Relaxed surfaces of ScBeZn (P-6m2)

Miller indices refer to the conventional cell with roughly a = 4.1 Å, c = 3.3 Å. A slab's termination, or an adsorbate's site, needn't be the most stable one. Unless it was free, the lattice is the bulk crystal's, which may come from another functional.

A (10-11) slab (7 Be, 7 Sc and 7 Zn atoms), relaxed in r2SCAN with the first 9 atoms held:
21
Lattice="4.0934 0 0 2.0467 4.7642 0 0 0 29.8993" pbc="T T F"
Be 2.047 4.437 12.187
Sc 2.047 1.615 12.581
Zn 4.093 3.557 12.976
Be 4.093 1.799 14.555
Sc 2.047 3.741 14.95
Zn 2.047 0.919 15.344
Be 4.093 3.925 16.923
Sc 4.093 1.103 17.318
Zn 2.047 3.046 17.713
Sc 4.093 2.183 7.737
Be 2.047 0.35 7.908
Zn 2.047 4.117 8.253
Be 2.047 2.036 9.497
Sc 4.093 4.011 10.298
Zn 4.093 1.22 10.418
Be 2.047 1.553 19.556
Sc 4.093 3.459 19.604
Zn 4.093 0.604 20.233
Be 2.047 3.333 21.488
Sc 2.047 0.543 22.16
Zn 4.093 2.458 22.17

A (0001) slab (5 Be, 5 Sc and 5 Zn atoms), relaxed in r2SCAN with the first 6 atoms held:
15
Lattice="4.0934 0 0 -2.0467 3.545 0 0 0 29.2225" pbc="T T F"
Zn 2.047 1.182 12.224
Be 0 2.363 12.224
Sc 0 0 13.816
Zn 2.047 1.182 15.407
Be 0 2.363 15.407
Sc 0 0 16.998
Sc 0 0 7.497
Zn 2.047 1.182 8.942
Be 0 2.363 8.967
Sc 0 0 10.626
Zn 2.047 1.182 18.579
Be 0 2.363 18.68
Sc 0 0 20.16
Be 0 2.363 21.449
Zn 2.047 1.182 21.698

A (11-22) slab (20 Be, 20 Sc and 20 Zn atoms), relaxed in r2SCAN with the first 18 atoms held:
60
Lattice="5.1852 0 0 0 14.18 0 0 0 27.4632" pbc="T T F"
Zn 2.93 2.363 12.475
Sc 0.338 3.545 12.475
Be 2.93 4.727 12.475
Zn 2.93 9.453 12.475
Sc 0.338 10.635 12.475
Be 2.93 11.817 12.475
Sc 3.907 0 13.732
Be 1.315 1.182 13.732
Zn 1.315 5.908 13.732
Sc 3.907 7.09 13.732
Be 1.315 8.272 13.732
Zn 1.315 12.998 13.732
Zn 4.884 2.363 14.988
Sc 2.292 3.545 14.988
Be 4.884 4.727 14.988
Zn 4.884 9.453 14.988
Sc 2.292 10.635 14.988
Be 4.884 11.817 14.988
Sc 1.737 10.676 7.448
Zn 4.359 9.504 7.682
Be 4.449 11.79 7.884
Sc 0.104 0.089 8.657
Sc 0.079 7.031 8.657
Zn 2.683 13.033 8.71
Be 2.683 8.312 8.817
Zn 2.712 6 8.981
Be 2.818 1.076 9.191
Be 0.776 11.854 9.66
Zn 0.834 9.469 9.813
Sc 3.624 3.545 9.934
Zn 1.073 2.393 10.012
Be 1.088 4.733 10.121
Sc 3.388 10.641 10.052
Be 4.388 1.199 10.976
Be 4.404 8.259 11.026
Zn 4.479 5.912 11.142
Zn 4.443 13.023 11.083
Sc 1.848 7.17 11.27
Sc 1.825 14.118 11.285
Sc 0.781 7.17 16.193
Sc 0.804 14.118 16.178
Zn 3.336 5.912 16.321
Be 3.41 8.259 16.437
Zn 3.372 13.023 16.38
Be 3.427 1.199 16.487
Be 1.542 4.733 17.342
Sc 4.427 10.641 17.411
Zn 1.556 2.393 17.452
Sc 4.191 3.545 17.529
Zn 1.795 9.469 17.65
Be 1.853 11.854 17.803
Be 4.996 1.076 18.272
Zn 5.103 6 18.482
Be 5.131 8.312 18.646
Sc 2.525 0.089 18.806
Sc 2.551 7.031 18.806
Zn 5.132 13.033 18.753
Be 3.366 11.79 19.579
Zn 3.455 9.504 19.781
Sc 0.893 10.676 20.015

A (10-12) slab (10 Be, 10 Sc and 10 Zn atoms), relaxed in r2SCAN with the first 12 atoms held:
30
Lattice="4.0934 0 0 0 7.7716 0 0 0 28.9342" pbc="T T F"
Sc 2.047 5.841 11.805
Be 2.047 0.877 12.289
Zn 0 7.571 12.773
Sc 0 2.607 13.257
Be 0 5.415 13.741
Zn 2.047 4.337 14.225
Sc 2.047 7.145 14.709
Be 2.047 2.181 15.193
Zn 0 1.103 15.677
Sc 0 3.91 16.161
Be 0 6.718 16.645
Zn 2.047 5.64 17.129
Sc 0 0.104 7.596
Be 0 2.825 8.442
Zn 2.047 1.787 8.483
Sc 2.047 4.598 8.78
Be 2.047 7.312 9.268
Zn 0 6.209 9.805
Sc 0 1.17 10.429
Be 0 3.99 10.524
Zn 2.047 3.011 11.19
Sc 2.047 0.704 17.664
Be 2.047 3.571 18.314
Zn 0 2.495 18.697
Sc 0 5.356 19.017
Be 0 0.297 19.528
Zn 2.047 6.886 20.041
Sc 2.047 1.899 20.577
Be 2.047 4.533 20.564
Zn 0 3.759 21.276
